Relaxed structures from a DFT study of these cases:
- a 2-atom Nb cluster on W(110)
- a single Nb adatom on W(110)
- a 3-atom Nb cluster on W(110)
- a 4-atom Nb cluster on W(110)
- a 5-atom Nb cluster on W(110)
- a 6-atom Nb cluster on W(110)

They can include metastable forms and reference structures, such as a clean host or a free molecule. Learned potentials proposed many of the starting structures, and made any amorphous part.

A slab (Nb5W96), relaxed in PBEsol with the first 48 atoms held:
101
Lattice="10.9275 -7.7269 0 7.285 10.3025 0 0 0 25.1433" pbc="T T F"
W 7.285 -5.151 1.995
W 10.017 -5.151 1.995
W 3.643 -2.575 1.995
W 6.375 -2.575 1.995
W 9.106 -2.575 1.995
W 11.838 -2.575 1.995
W 0 0 1.995
W 2.732 0 1.995
W 5.464 0 1.995
W 8.195 0 1.995
W 10.927 0 1.995
W 13.659 0 1.995
W 1.821 2.575 1.995
W 4.553 2.575 1.995
W 7.285 2.575 1.995
W 10.017 2.575 1.995
W 12.749 2.575 1.995
W 15.481 2.575 1.995
W 3.643 5.151 1.995
W 6.375 5.151 1.995
W 9.106 5.151 1.995
W 11.838 5.151 1.995
W 5.464 7.727 1.995
W 8.195 7.727 1.995
W 9.106 -6.439 4.227
W 5.464 -3.863 4.227
W 8.195 -3.863 4.227
W 10.927 -3.863 4.227
W 1.821 -1.288 4.227
W 4.553 -1.288 4.227
W 7.285 -1.288 4.227
W 10.017 -1.288 4.227
W 12.749 -1.288 4.227
W 0.911 1.288 4.227
W 3.643 1.288 4.227
W 6.375 1.288 4.227
W 9.106 1.288 4.227
W 11.838 1.288 4.227
W 14.57 1.288 4.227
W 2.732 3.863 4.227
W 5.464 3.863 4.227
W 8.195 3.863 4.227
W 10.927 3.863 4.227
W 13.659 3.863 4.227
W 4.553 6.439 4.227
W 7.285 6.44 4.227
W 10.017 6.44 4.227
W 6.375 9.015 4.227
W 7.288 -5.144 6.443
W 13.651 -0.005 6.439
W 12.739 2.572 6.445
W 15.491 2.591 6.436
W 10.025 -5.14 6.465
W 3.645 -2.578 6.47
W 6.384 -2.562 6.453
W 9.111 -2.562 6.452
W 11.839 -2.595 6.454
W 0.009 0.003 6.466
W 2.733 -0.004 6.459
W 5.459 0.004 6.464
W 8.187 0.008 6.47
W 10.92 -0.018 6.454
W 1.827 2.57 6.463
W 4.555 2.577 6.46
W 7.28 2.579 6.465
W 10.012 2.558 6.459
W 3.641 5.144 6.463
W 9.103 5.147 6.472
W 11.834 5.148 6.462
W 6.37 5.159 6.47
W 5.467 7.73 6.467
W 8.196 7.723 6.469
W 8.2 -3.854 8.621
W 10.951 -3.87 8.608
W 1.833 -1.292 8.627
W 4.543 -1.289 8.625
W 7.258 -1.277 8.612
W 9.998 -1.286 8.6
W 12.737 -1.3 8.63
W 0.917 1.278 8.626
W 3.65 1.285 8.614
W 6.357 1.3 8.625
W 9.087 1.304 8.616
W 14.594 1.302 8.618
W 2.755 3.854 8.625
W 5.461 3.871 8.621
W 8.184 3.872 8.625
W 13.66 3.862 8.648
W 7.282 6.443 8.641
W 9.131 -6.435 8.676
W 5.467 -3.854 8.694
W 15.461 -1.286 8.697
W 11.827 1.257 8.677
W 10.91 3.852 8.689
W 9.991 6.443 8.666
W 6.418 9.011 8.662
Nb 13.768 -0.003 10.643
Nb 7.289 -5.147 10.731
Nb 15.461 2.495 10.744
Nb 11.882 5.146 10.732
Nb 12.755 2.595 10.802

A slab (Nb5W96), relaxed in RPBE with the first 48 atoms held:
101
Lattice="11.0765 -7.8323 0 7.3843 10.443 0 0 0 25.4863" pbc="T T F"
W 7.384 -5.222 2.023
W 10.153 -5.222 2.023
W 3.692 -2.61 2.023
W 6.462 -2.61 2.023
W 9.231 -2.61 2.023
W 12 -2.61 2.023
W 0 0 2.023
W 2.769 0 2.023
W 5.538 0 2.023
W 8.307 0 2.023
W 11.076 0 2.023
W 13.846 0 2.023
W 1.846 2.61 2.023
W 4.615 2.61 2.023
W 7.384 2.61 2.023
W 10.153 2.61 2.023
W 12.923 2.61 2.023
W 15.692 2.61 2.023
W 3.693 5.222 2.023
W 6.462 5.222 2.023
W 9.231 5.222 2.023
W 12 5.222 2.023
W 5.538 7.832 2.023
W 8.307 7.832 2.023
W 9.231 -6.527 4.284
W 5.538 -3.916 4.284
W 8.307 -3.916 4.284
W 11.076 -3.916 4.284
W 1.846 -1.306 4.284
W 4.615 -1.306 4.284
W 7.384 -1.306 4.284
W 10.153 -1.306 4.284
W 12.923 -1.306 4.284
W 0.923 1.306 4.284
W 3.692 1.306 4.284
W 6.462 1.306 4.284
W 9.231 1.306 4.284
W 12 1.306 4.284
W 14.769 1.306 4.284
W 2.769 3.916 4.284
W 5.538 3.916 4.284
W 8.307 3.916 4.284
W 11.076 3.916 4.284
W 13.846 3.916 4.284
W 4.615 6.527 4.284
W 7.384 6.527 4.284
W 10.153 6.527 4.284
W 6.462 9.138 4.284
W 7.384 -5.221 6.549
W 12.912 -5.23 6.539
W 2.753 -0.023 6.514
W 5.534 -0.013 6.539
W 16.619 0.013 6.539
W 4.617 2.614 6.543
W 6.459 5.219 6.543
W 9.241 5.23 6.539
W 8.323 7.855 6.514
W 11.06 -7.821 6.555
W 10.146 -5.214 6.552
W 3.708 -2.622 6.555
W 6.471 -2.615 6.552
W 9.235 -2.605 6.556
W 12.004 -2.618 6.565
W 8.299 0.002 6.565
W 11.077 0 6.574
W 13.854 -0.002 6.566
W 7.374 2.618 6.572
W 10.149 2.618 6.566
W 12.918 2.605 6.556
W 15.682 2.615 6.552
W 3.702 5.214 6.572
W 12.007 5.214 6.552
W 9.212 -6.514 8.734
W 11.965 -6.515 8.716
W 5.556 -3.929 8.734
W 8.312 -3.91 8.731
W 1.847 -1.305 8.69
W 4.638 -1.334 8.716
W 3.648 1.244 8.657
W 17.515 1.334 8.716
W 13.841 3.91 8.731
W 10.188 6.515 8.716
W 7.428 6.589 8.658
W 11.075 -3.896 8.754
W 7.404 -1.3 8.754
W 10.163 -1.292 8.759
W 12.927 -1.308 8.805
W 6.441 1.288 8.839
W 9.226 1.308 8.805
W 11.99 1.292 8.759
W 14.749 1.3 8.754
W 2.759 3.891 8.838
W 8.317 3.941 8.839
W 11.078 3.896 8.754
W 4.635 6.544 8.839
W 5.538 3.916 8.929
Nb 14.679 -2.548 10.926
Nb 4.337 2.218 10.855
Nb 7.474 2.547 10.926
Nb 6.739 5.614 10.856
Nb 5.538 3.916 12.121

A slab (Nb5W96), relaxed in PBEsol with the first 48 atoms held:
101
Lattice="10.9275 -7.7269 0 7.285 10.3025 0 0 0 25.1433" pbc="T T F"
W 7.285 -5.151 1.995
W 10.017 -5.151 1.995
W 3.643 -2.575 1.995
W 6.375 -2.575 1.995
W 9.106 -2.575 1.995
W 11.838 -2.575 1.995
W 0 0 1.995
W 2.732 0 1.995
W 5.464 0 1.995
W 8.195 0 1.995
W 10.927 0 1.995
W 13.659 0 1.995
W 1.821 2.575 1.995
W 4.553 2.575 1.995
W 7.285 2.575 1.995
W 10.017 2.575 1.995
W 12.749 2.575 1.995
W 15.481 2.575 1.995
W 3.643 5.151 1.995
W 6.375 5.151 1.995
W 9.106 5.151 1.995
W 11.838 5.151 1.995
W 5.464 7.727 1.995
W 8.195 7.727 1.995
W 9.106 -6.439 4.227
W 5.464 -3.863 4.227
W 8.195 -3.863 4.227
W 10.927 -3.863 4.227
W 1.821 -1.288 4.227
W 4.553 -1.288 4.227
W 7.285 -1.288 4.227
W 10.017 -1.288 4.227
W 12.749 -1.288 4.227
W 0.911 1.288 4.227
W 3.643 1.288 4.227
W 6.375 1.288 4.227
W 9.106 1.288 4.227
W 11.838 1.288 4.227
W 14.57 1.288 4.227
W 2.732 3.863 4.227
W 5.464 3.863 4.227
W 8.195 3.863 4.227
W 10.927 3.863 4.227
W 13.659 3.863 4.227
W 4.553 6.439 4.227
W 7.285 6.44 4.227
W 10.017 6.44 4.227
W 6.375 9.015 4.227
W 12.738 -5.157 6.449
W 2.716 -0.022 6.425
W 5.462 -0.012 6.449
W 16.393 0.012 6.449
W 6.372 5.148 6.45
W 9.117 5.157 6.448
W 8.211 7.749 6.425
W 10.911 -7.715 6.464
W 7.285 -5.151 6.457
W 10.01 -5.143 6.462
W 3.659 -2.587 6.464
W 6.384 -2.579 6.462
W 9.111 -2.569 6.465
W 11.841 -2.581 6.473
W 8.189 0.001 6.473
W 10.927 0 6.483
W 13.665 -0.001 6.473
W 4.556 2.579 6.45
W 7.277 2.581 6.479
W 10.014 2.581 6.473
W 12.744 2.57 6.465
W 15.471 2.58 6.462
W 3.65 5.146 6.479
W 11.845 5.143 6.462
W 3.597 1.224 8.534
W 7.33 6.503 8.534
W 9.089 -6.427 8.617
W 11.802 -6.428 8.602
W 5.481 -3.875 8.617
W 8.198 -3.86 8.613
W 10.925 -3.845 8.637
W 1.821 -1.288 8.577
W 4.575 -1.318 8.602
W 7.303 -1.284 8.637
W 10.024 -1.277 8.642
W 11.83 1.277 8.642
W 14.551 1.284 8.637
W 17.28 1.318 8.602
W 10.93 3.845 8.637
W 13.657 3.86 8.613
W 10.052 6.428 8.602
W 12.752 -1.29 8.687
W 6.353 1.268 8.712
W 9.103 1.29 8.687
W 2.72 3.837 8.712
W 8.208 3.89 8.712
W 4.574 6.46 8.712
W 5.464 3.863 8.796
Nb 4.275 2.182 10.698
Nb 6.653 5.545 10.698
Nb 14.491 -2.519 10.77
Nb 7.365 2.52 10.77
Nb 5.464 3.864 11.927

A slab (Nb6W96, net moment 0.7 μB), relaxed in r2SCAN+rVV10 with the first 48 atoms held:
102
Lattice="10.9521 -7.7443 0 7.3014 10.3257 0 0 0 25.2" pbc="T T F"
W 7.301 -5.163 2
W 10.039 -5.163 2
W 3.651 -2.581 2
W 6.389 -2.581 2
W 9.127 -2.581 2
W 11.865 -2.581 2
W 0 0 2
W 2.738 0 2
W 5.476 0 2
W 8.214 0 2
W 10.952 0 2
W 13.69 0 2
W 1.825 2.581 2
W 4.563 2.581 2
W 7.301 2.581 2
W 10.039 2.581 2
W 12.778 2.581 2
W 15.516 2.581 2
W 3.651 5.163 2
W 6.389 5.163 2
W 9.127 5.163 2
W 11.865 5.163 2
W 5.476 7.744 2
W 8.214 7.744 2
W 9.127 -6.454 4.236
W 5.476 -3.872 4.236
W 8.214 -3.872 4.236
W 10.952 -3.872 4.236
W 1.825 -1.291 4.236
W 4.563 -1.291 4.236
W 7.301 -1.291 4.236
W 10.039 -1.291 4.236
W 12.778 -1.291 4.236
W 0.913 1.291 4.236
W 3.651 1.291 4.236
W 6.389 1.291 4.236
W 9.127 1.291 4.236
W 11.865 1.291 4.236
W 14.603 1.291 4.236
W 2.738 3.872 4.236
W 5.476 3.872 4.236
W 8.214 3.872 4.236
W 10.952 3.872 4.236
W 13.69 3.872 4.236
W 4.563 6.454 4.236
W 7.301 6.454 4.236
W 10.039 6.454 4.236
W 6.389 9.035 4.236
W 10.047 -5.171 6.487
W 7.308 -5.146 6.476
W 3.662 -2.568 6.47
W 6.394 -2.566 6.473
W 9.121 -2.597 6.473
W 11.854 -2.594 6.47
W 14.597 -2.577 6.488
W 0.006 -0.003 6.481
W 2.736 0.004 6.481
W 5.468 0.009 6.487
W 8.207 -0.017 6.476
W 10.946 -0.004 6.465
W 13.692 0.002 6.479
W 1.828 2.578 6.481
W 4.558 2.584 6.481
W 7.291 2.565 6.473
W 10.03 2.576 6.463
W 12.787 2.587 6.463
W 15.526 2.598 6.473
W 6.383 5.162 6.489
W 9.125 5.161 6.479
W 11.871 5.167 6.465
W 5.481 7.746 6.489
W 8.22 7.74 6.488
W 5.481 -3.857 8.646
W 8.234 -3.874 8.629
W 10.979 -3.881 8.639
W 4.536 -1.282 8.639
W 7.282 -1.289 8.629
W 10.034 -1.306 8.645
W 0.924 1.279 8.646
W 3.639 1.302 8.646
W 6.378 1.306 8.64
W 2.751 3.883 8.647
W 16.439 3.857 8.64
W 9.114 9.025 8.647
W 12.768 -1.287 8.725
W 9.091 1.274 8.701
W 11.861 1.305 8.683
W 14.624 1.3 8.707
W 5.463 3.893 8.654
W 8.193 3.863 8.706
W 10.956 3.858 8.683
W 13.726 3.889 8.701
W 10.049 6.45 8.725
W 4.586 6.456 8.707
W 7.279 6.451 8.706
W 6.402 9.015 8.654
Nb 10.92 0.013 10.76
Nb 13.677 -0.011 10.77
Nb 11.898 5.15 10.76
Nb 9.14 5.173 10.77
Nb 12.831 2.522 10.851
Nb 9.985 2.642 10.851

A slab (Nb6W96), relaxed in r2SCAN+rVV10 with the first 48 atoms held:
102
Lattice="10.9521 -7.7443 0 7.3014 10.3257 0 0 0 25.2" pbc="T T F"
W 7.301 -5.163 2
W 10.039 -5.163 2
W 3.651 -2.581 2
W 6.389 -2.581 2
W 9.127 -2.581 2
W 11.865 -2.581 2
W 0 0 2
W 2.738 0 2
W 5.476 0 2
W 8.214 0 2
W 10.952 0 2
W 13.69 0 2
W 1.825 2.581 2
W 4.563 2.581 2
W 7.301 2.581 2
W 10.039 2.581 2
W 12.778 2.581 2
W 15.516 2.581 2
W 3.651 5.163 2
W 6.389 5.163 2
W 9.127 5.163 2
W 11.865 5.163 2
W 5.476 7.744 2
W 8.214 7.744 2
W 9.127 -6.454 4.236
W 5.476 -3.872 4.236
W 8.214 -3.872 4.236
W 10.952 -3.872 4.236
W 1.825 -1.291 4.236
W 4.563 -1.291 4.236
W 7.301 -1.291 4.236
W 10.039 -1.291 4.236
W 12.778 -1.291 4.236
W 0.913 1.291 4.236
W 3.651 1.291 4.236
W 6.389 1.291 4.236
W 9.127 1.291 4.236
W 11.865 1.291 4.236
W 14.603 1.291 4.236
W 2.738 3.872 4.236
W 5.476 3.872 4.236
W 8.214 3.872 4.236
W 10.952 3.872 4.236
W 13.69 3.872 4.236
W 4.563 6.454 4.236
W 7.301 6.454 4.236
W 10.039 6.454 4.236
W 6.389 9.035 4.236
W 6.409 -2.552 6.446
W 10.044 -5.165 6.491
W 7.31 -5.143 6.456
W 3.667 -2.567 6.456
W 9.143 -2.586 6.491
W 11.868 -2.586 6.482
W 2.735 0.004 6.491
W 5.466 0.014 6.491
W 8.207 -0.01 6.47
W 10.946 -0.006 6.48
W 13.685 -0.01 6.481
W 1.823 2.578 6.482
W 4.558 2.583 6.482
W 7.298 2.574 6.481
W 10.041 2.584 6.492
W 12.768 2.575 6.465
W 15.525 2.583 6.474
W 3.65 5.161 6.482
W 6.381 5.155 6.481
W 9.124 5.151 6.465
W 11.862 5.16 6.452
W 5.474 7.742 6.492
W 8.212 7.754 6.474
W 7.298 10.321 6.485
W 5.531 -3.794 8.64
W 7.308 -1.282 8.622
W 10.053 -1.318 8.641
W 0.904 1.279 8.639
W 6.358 1.294 8.641
W 9.114 1.272 8.647
W 2.738 3.873 8.646
W 13.715 3.854 8.617
W 10.014 6.47 8.617
W 8.24 -3.873 8.682
W 10.962 -3.889 8.662
W 4.553 -1.267 8.682
W 12.788 -1.292 8.652
W 3.632 1.294 8.662
W 11.861 1.28 8.717
W 14.607 1.257 8.686
W 5.472 3.881 8.652
W 8.205 3.865 8.717
W 16.427 3.868 8.682
W 7.268 6.447 8.686
W 4.562 6.453 8.668
W 6.382 9.026 8.665
W 9.123 9.032 8.682
W 10.991 3.927 8.79
Nb 9.997 2.522 10.778
Nb 12.979 2.527 10.762
Nb 9.007 5.334 10.762
Nb 13.682 5.27 10.826
Nb 11.36 6.911 10.826
Nb 11.322 4.394 11.891

A slab (Nb6W96), relaxed in RPBE with the first 48 atoms held:
102
Lattice="11.0765 -7.8323 0 7.3843 10.443 0 0 0 25.4863" pbc="T T F"
W 7.384 -5.222 2.023
W 10.153 -5.222 2.023
W 3.692 -2.61 2.023
W 6.462 -2.61 2.023
W 9.231 -2.61 2.023
W 12 -2.61 2.023
W 0 0 2.023
W 2.769 0 2.023
W 5.538 0 2.023
W 8.307 0 2.023
W 11.076 0 2.023
W 13.846 0 2.023
W 1.846 2.61 2.023
W 4.615 2.61 2.023
W 7.384 2.61 2.023
W 10.153 2.61 2.023
W 12.923 2.61 2.023
W 15.692 2.61 2.023
W 3.693 5.222 2.023
W 6.462 5.222 2.023
W 9.231 5.222 2.023
W 12 5.222 2.023
W 5.538 7.832 2.023
W 8.307 7.832 2.023
W 9.231 -6.527 4.284
W 5.538 -3.916 4.284
W 8.307 -3.916 4.284
W 11.076 -3.916 4.284
W 1.846 -1.306 4.284
W 4.615 -1.306 4.284
W 7.384 -1.306 4.284
W 10.153 -1.306 4.284
W 12.923 -1.306 4.284
W 0.923 1.306 4.284
W 3.692 1.306 4.284
W 6.462 1.306 4.284
W 9.231 1.306 4.284
W 12 1.306 4.284
W 14.769 1.306 4.284
W 2.769 3.916 4.284
W 5.538 3.916 4.284
W 8.307 3.916 4.284
W 11.076 3.916 4.284
W 13.846 3.916 4.284
W 4.615 6.527 4.284
W 7.384 6.527 4.284
W 10.153 6.527 4.284
W 6.462 9.138 4.284
W 7.389 -5.203 6.547
W 3.704 -2.598 6.541
W 6.467 -2.594 6.542
W 9.225 -2.627 6.542
W 11.987 -2.623 6.541
W 8.302 -0.018 6.547
W 11.07 -0.005 6.537
W 7.376 2.592 6.546
W 10.144 2.602 6.538
W 12.932 2.619 6.538
W 15.7 2.629 6.545
W 12.006 5.227 6.537
W 10.161 -5.23 6.559
W 14.763 -2.605 6.562
W 0.004 -0.004 6.553
W 2.767 0.003 6.553
W 5.531 0.009 6.559
W 13.845 0.003 6.555
W 1.849 2.607 6.553
W 4.611 2.615 6.553
W 6.457 5.22 6.564
W 9.23 5.218 6.555
W 5.542 7.834 6.564
W 8.313 7.827 6.562
W 5.541 -3.902 8.742
W 8.325 -3.916 8.715
W 11.103 -3.926 8.728
W 4.588 -1.296 8.728
W 7.366 -1.306 8.715
W 10.15 -1.32 8.742
W 0.936 1.296 8.737
W 3.68 1.314 8.737
W 6.451 1.317 8.729
W 2.778 3.924 8.737
W 5.525 3.931 8.744
W 16.625 3.905 8.729
W 6.474 9.123 8.744
W 9.222 9.13 8.737
W 12.914 -1.305 8.822
W 9.196 1.288 8.801
W 11.995 1.318 8.786
W 14.789 1.314 8.807
W 8.287 3.908 8.807
W 11.08 3.903 8.785
W 13.88 3.933 8.801
W 4.639 6.527 8.797
W 7.36 6.527 8.797
W 10.162 6.527 8.822
Nb 11.058 0.007 10.878
Nb 13.83 -0.011 10.886
Nb 9.246 5.233 10.886
Nb 12.019 5.214 10.878
Nb 12.965 2.55 10.965
Nb 10.111 2.673 10.965

A slab (Nb6W96), relaxed in PBEsol with the first 48 atoms held:
102
Lattice="10.9275 -7.7269 0 7.285 10.3025 0 0 0 25.1433" pbc="T T F"
W 7.285 -5.151 1.995
W 10.017 -5.151 1.995
W 3.643 -2.575 1.995
W 6.375 -2.575 1.995
W 9.106 -2.575 1.995
W 11.838 -2.575 1.995
W 0 0 1.995
W 2.732 0 1.995
W 5.464 0 1.995
W 8.195 0 1.995
W 10.927 0 1.995
W 13.659 0 1.995
W 1.821 2.575 1.995
W 4.553 2.575 1.995
W 7.285 2.575 1.995
W 10.017 2.575 1.995
W 12.749 2.575 1.995
W 15.481 2.575 1.995
W 3.643 5.151 1.995
W 6.375 5.151 1.995
W 9.106 5.151 1.995
W 11.838 5.151 1.995
W 5.464 7.727 1.995
W 8.195 7.727 1.995
W 9.106 -6.439 4.227
W 5.464 -3.863 4.227
W 8.195 -3.863 4.227
W 10.927 -3.863 4.227
W 1.821 -1.288 4.227
W 4.553 -1.288 4.227
W 7.285 -1.288 4.227
W 10.017 -1.288 4.227
W 12.749 -1.288 4.227
W 0.911 1.288 4.227
W 3.643 1.288 4.227
W 6.375 1.288 4.227
W 9.106 1.288 4.227
W 11.838 1.288 4.227
W 14.57 1.288 4.227
W 2.732 3.863 4.227
W 5.464 3.863 4.227
W 8.195 3.863 4.227
W 10.927 3.863 4.227
W 13.659 3.863 4.227
W 4.553 6.439 4.227
W 7.285 6.44 4.227
W 10.017 6.44 4.227
W 6.375 9.015 4.227
W 10.922 -0.004 6.444
W 10.007 2.569 6.445
W 12.758 2.582 6.445
W 11.844 5.155 6.444
W 10.025 -5.159 6.469
W 7.29 -5.135 6.458
W 3.651 -2.566 6.453
W 6.379 -2.561 6.455
W 9.102 -2.59 6.455
W 11.829 -2.585 6.453
W 14.566 -2.57 6.471
W 0.004 -0.004 6.463
W 2.729 0.002 6.463
W 5.456 0.008 6.469
W 8.19 -0.016 6.458
W 13.662 0.002 6.462
W 1.824 2.574 6.463
W 4.55 2.58 6.463
W 7.276 2.561 6.456
W 15.489 2.591 6.456
W 9.104 5.15 6.462
W 6.369 5.151 6.473
W 5.469 7.727 6.474
W 8.199 7.722 6.471
W 9.12 -6.449 8.616
W 8.215 -3.863 8.603
W 10.954 -3.873 8.615
W 5.468 -3.848 8.623
W 4.526 -1.278 8.615
W 7.265 -1.288 8.603
W 10.013 -1.303 8.623
W 0.922 1.282 8.62
W 3.631 1.293 8.62
W 6.361 1.298 8.616
W 11.835 1.302 8.649
W 10.931 3.849 8.649
W 2.74 3.869 8.62
W 5.449 3.876 8.629
W 6.389 9.003 8.629
W 9.098 9.01 8.62
W 12.741 -1.287 8.698
W 9.069 1.269 8.675
W 14.594 1.297 8.682
W 8.171 3.854 8.682
W 13.696 3.883 8.675
W 4.574 6.438 8.68
W 7.264 6.44 8.68
W 10.025 6.439 8.698
Nb 10.906 0.016 10.723
Nb 13.628 0.008 10.733
Nb 9.137 5.143 10.733
Nb 11.86 5.135 10.723
Nb 12.785 2.522 10.804
Nb 9.981 2.63 10.804

A slab (Nb6W96), relaxed in RPBE with the first 48 atoms held:
102
Lattice="11.0765 -7.8323 0 7.3843 10.443 0 0 0 25.4863" pbc="T T F"
W 7.384 -5.222 2.023
W 10.153 -5.222 2.023
W 3.692 -2.61 2.023
W 6.462 -2.61 2.023
W 9.231 -2.61 2.023
W 12 -2.61 2.023
W 0 0 2.023
W 2.769 0 2.023
W 5.538 0 2.023
W 8.307 0 2.023
W 11.076 0 2.023
W 13.846 0 2.023
W 1.846 2.61 2.023
W 4.615 2.61 2.023
W 7.384 2.61 2.023
W 10.153 2.61 2.023
W 12.923 2.61 2.023
W 15.692 2.61 2.023
W 3.693 5.222 2.023
W 6.462 5.222 2.023
W 9.231 5.222 2.023
W 12 5.222 2.023
W 5.538 7.832 2.023
W 8.307 7.832 2.023
W 9.231 -6.527 4.284
W 5.538 -3.916 4.284
W 8.307 -3.916 4.284
W 11.076 -3.916 4.284
W 1.846 -1.306 4.284
W 4.615 -1.306 4.284
W 7.384 -1.306 4.284
W 10.153 -1.306 4.284
W 12.923 -1.306 4.284
W 0.923 1.306 4.284
W 3.692 1.306 4.284
W 6.462 1.306 4.284
W 9.231 1.306 4.284
W 12 1.306 4.284
W 14.769 1.306 4.284
W 2.769 3.916 4.284
W 5.538 3.916 4.284
W 8.307 3.916 4.284
W 11.076 3.916 4.284
W 13.846 3.916 4.284
W 4.615 6.527 4.284
W 7.384 6.527 4.284
W 10.153 6.527 4.284
W 6.462 9.138 4.284
W 7.391 -5.199 6.531
W 3.711 -2.597 6.531
W 6.481 -2.582 6.519
W 8.3 -0.01 6.539
W 12.91 2.606 6.54
W 15.7 2.613 6.548
W 9.229 5.208 6.54
W 11.998 5.22 6.53
W 8.307 7.841 6.548
W 10.158 -5.223 6.564
W 9.247 -2.616 6.562
W 12.003 -2.615 6.554
W 2.766 0.004 6.564
W 5.528 0.014 6.562
W 11.069 -0.005 6.553
W 13.839 -0.009 6.555
W 1.844 2.608 6.554
W 4.61 2.612 6.554
W 7.382 2.602 6.553
W 10.156 2.615 6.566
W 3.692 5.221 6.555
W 6.455 5.213 6.555
W 5.536 7.83 6.565
W 7.38 10.437 6.558
W 5.594 -3.837 8.745
W 7.39 -1.297 8.709
W 10.166 -1.332 8.73
W 12.929 -1.308 8.743
W 0.917 1.297 8.73
W 6.431 1.308 8.73
W 9.218 1.288 8.74
W 2.768 3.915 8.736
W 5.534 3.921 8.743
W 13.873 3.898 8.719
W 10.127 6.547 8.719
W 9.233 -6.529 8.771
W 8.334 -3.918 8.774
W 11.085 -3.932 8.752
W 1.843 -1.304 8.771
W 4.604 -1.281 8.774
W 3.675 1.308 8.752
W 11.997 1.295 8.815
W 14.771 1.27 8.779
W 8.298 3.91 8.815
W 4.612 6.523 8.756
W 7.35 6.518 8.779
W 6.455 9.129 8.753
W 11.116 3.972 8.894
Nb 10.111 2.55 10.896
Nb 13.114 2.573 10.882
Nb 9.131 5.39 10.882
Nb 13.817 5.327 10.958
Nb 11.494 6.97 10.958
Nb 11.447 4.44 12.042

A slab (Nb6W96), relaxed in PBEsol with the first 48 atoms held:
102
Lattice="10.9275 -7.7269 0 7.285 10.3025 0 0 0 25.1433" pbc="T T F"
W 7.285 -5.151 1.995
W 10.017 -5.151 1.995
W 3.643 -2.575 1.995
W 6.375 -2.575 1.995
W 9.106 -2.575 1.995
W 11.838 -2.575 1.995
W 0 0 1.995
W 2.732 0 1.995
W 5.464 0 1.995
W 8.195 0 1.995
W 10.927 0 1.995
W 13.659 0 1.995
W 1.821 2.575 1.995
W 4.553 2.575 1.995
W 7.285 2.575 1.995
W 10.017 2.575 1.995
W 12.749 2.575 1.995
W 15.481 2.575 1.995
W 3.643 5.151 1.995
W 6.375 5.151 1.995
W 9.106 5.151 1.995
W 11.838 5.151 1.995
W 5.464 7.727 1.995
W 8.195 7.727 1.995
W 9.106 -6.439 4.227
W 5.464 -3.863 4.227
W 8.195 -3.863 4.227
W 10.927 -3.863 4.227
W 1.821 -1.288 4.227
W 4.553 -1.288 4.227
W 7.285 -1.288 4.227
W 10.017 -1.288 4.227
W 12.749 -1.288 4.227
W 0.911 1.288 4.227
W 3.643 1.288 4.227
W 6.375 1.288 4.227
W 9.106 1.288 4.227
W 11.838 1.288 4.227
W 14.57 1.288 4.227
W 2.732 3.863 4.227
W 5.464 3.863 4.227
W 8.195 3.863 4.227
W 10.927 3.863 4.227
W 13.659 3.863 4.227
W 4.553 6.439 4.227
W 7.285 6.44 4.227
W 10.017 6.44 4.227
W 6.375 9.015 4.227
W 7.292 -5.131 6.438
W 3.659 -2.562 6.438
W 6.395 -2.546 6.428
W 12.738 2.569 6.448
W 9.104 5.138 6.448
W 11.836 5.149 6.436
W 10.022 -5.154 6.474
W 9.122 -2.58 6.473
W 11.841 -2.579 6.464
W 2.728 0.004 6.474
W 5.454 0.014 6.473
W 8.19 -0.008 6.451
W 10.922 -0.003 6.464
W 13.654 -0.01 6.464
W 1.819 2.572 6.462
W 4.548 2.577 6.464
W 7.284 2.57 6.465
W 10.021 2.581 6.475
W 15.491 2.575 6.457
W 6.367 5.143 6.464
W 3.643 5.151 6.463
W 5.461 7.724 6.474
W 8.192 7.736 6.457
W 7.28 10.296 6.468
W 10.935 -3.879 8.636
W 5.52 -3.784 8.613
W 7.289 -1.282 8.596
W 10.029 -1.316 8.616
W 12.755 -1.293 8.627
W 0.906 1.282 8.614
W 3.625 1.289 8.637
W 6.343 1.29 8.616
W 9.093 1.269 8.62
W 13.691 3.844 8.588
W 2.729 3.86 8.618
W 5.457 3.868 8.627
W 4.549 6.433 8.64
W 9.988 6.463 8.588
W 6.37 9.008 8.638
W 9.108 -6.441 8.656
W 8.221 -3.868 8.658
W 1.819 -1.286 8.656
W 4.541 -1.265 8.659
W 11.835 1.276 8.692
W 14.576 1.252 8.66
W 8.186 3.857 8.692
W 7.249 6.433 8.66
W 10.973 3.927 8.769
Nb 9.976 2.518 10.735
Nb 12.937 2.543 10.725
Nb 9.013 5.317 10.725
Nb 13.625 5.252 10.795
Nb 11.338 6.869 10.795
Nb 11.288 4.373 11.861
